Relaxed structures: Cmc21 Sr2Nb2O7(010) on Pnma YScO3(001)

2 cells of Sr2Nb2O7(010) on 1 of YScO3(001), with [001] along [100]; the film is strained by +0.0% and −0.4% in the plane and +0.4% along its normal. The learned potential PET-MAD placed the film on the substrate, for up to three pairs of terminations. DFT then relaxed up to 6 Å on each side of the interface, with the rest of the substrate held and the rest of the film rigid, and the same atoms of each slab alone.

The strained slab of Cmc21 Sr2Nb2O7(010) alone (16 Nb, 56 O and 16 Sr atoms), relaxed in r2SCAN+rVV10:
88
Lattice="5.7148 0 0 0 7.8883 0 0 0 38.4" pbc="T T F"
O 2.15 1.971 6.819
O 2.15 5.915 6.819
O 5.01 1.971 7.206
O 5.01 5.915 7.206
Sr 3.518 3.943 7.492
Sr 3.518 7.887 7.491
Nb 0.86 1.971 8.101
Nb 0.86 5.915 8.101
O 1.069 3.943 8.489
O 1.071 7.887 8.489
O 2.84 1.971 9.513
O 2.84 5.913 9.513
O 5.702 1.97 10.05
O 5.702 5.914 10.05
Nb 3.979 1.973 10.963
Nb 3.979 5.916 10.963
Sr 1.122 0.002 11.123
Sr 1.122 3.946 11.122
O 4.109 3.941 11.204
O 4.108 7.885 11.203
O 2.534 1.961 12.298
O 2.534 5.905 12.298
O 5.387 1.97 12.731
O 5.387 5.914 12.731
O 1.25 0.002 13.819
O 1.25 3.947 13.819
Sr 3.96 0.011 13.885
Sr 3.96 3.956 13.885
Nb 1.09 2.003 14.082
Nb 1.09 5.947 14.082
O 2.844 1.966 14.988
O 2.844 5.91 14.988
O 5.669 1.958 15.513
O 5.669 5.902 15.513
O 3.988 0 16.547
O 3.988 3.944 16.547
Nb 3.767 1.984 16.852
Nb 3.767 5.928 16.852
O 2.257 1.976 17.861
O 2.257 5.92 17.861
Sr 0.703 0.012 18.037
Sr 0.703 3.957 18.037
O 4.97 1.976 18.277
O 4.97 5.92 18.277
O 2.115 0.002 20.123
O 2.115 3.947 20.123
Sr 3.564 1.979 20.362
Sr 3.564 5.923 20.362
O 5.118 3.941 20.537
O 5.118 7.886 20.537
Nb 0.912 0.001 21.547
Nb 0.912 3.945 21.547
O 1.126 1.969 21.852
O 1.126 5.913 21.852
O 2.807 3.936 22.89
O 2.807 7.88 22.89
O 5.701 3.936 23.413
O 5.701 7.881 23.413
Nb 3.948 0.036 24.319
Nb 3.948 3.98 24.319
Sr 1.105 1.98 24.513
Sr 1.105 5.924 24.513
O 4.106 1.976 24.579
O 4.106 5.92 24.579
O 2.534 3.933 25.673
O 2.534 7.878 25.673
O 5.387 3.942 26.105
O 5.387 7.886 26.105
O 1.248 1.972 27.198
O 1.248 5.916 27.198
Sr 3.974 1.982 27.28
Sr 3.974 5.926 27.28
Nb 1.116 0.009 27.446
Nb 1.116 3.953 27.446
O 2.852 0.003 28.35
O 2.852 3.948 28.35
O 5.711 3.943 28.903
O 5.711 7.887 28.903
O 3.906 1.978 29.922
O 3.906 5.922 29.922
Nb 3.687 0.007 30.307
Nb 3.687 3.951 30.307
Sr 0.636 1.981 30.895
Sr 0.636 5.925 30.895
O 2.122 0.005 31.201
O 2.122 3.949 31.201
O 4.985 0.004 31.583
O 4.985 3.948 31.583
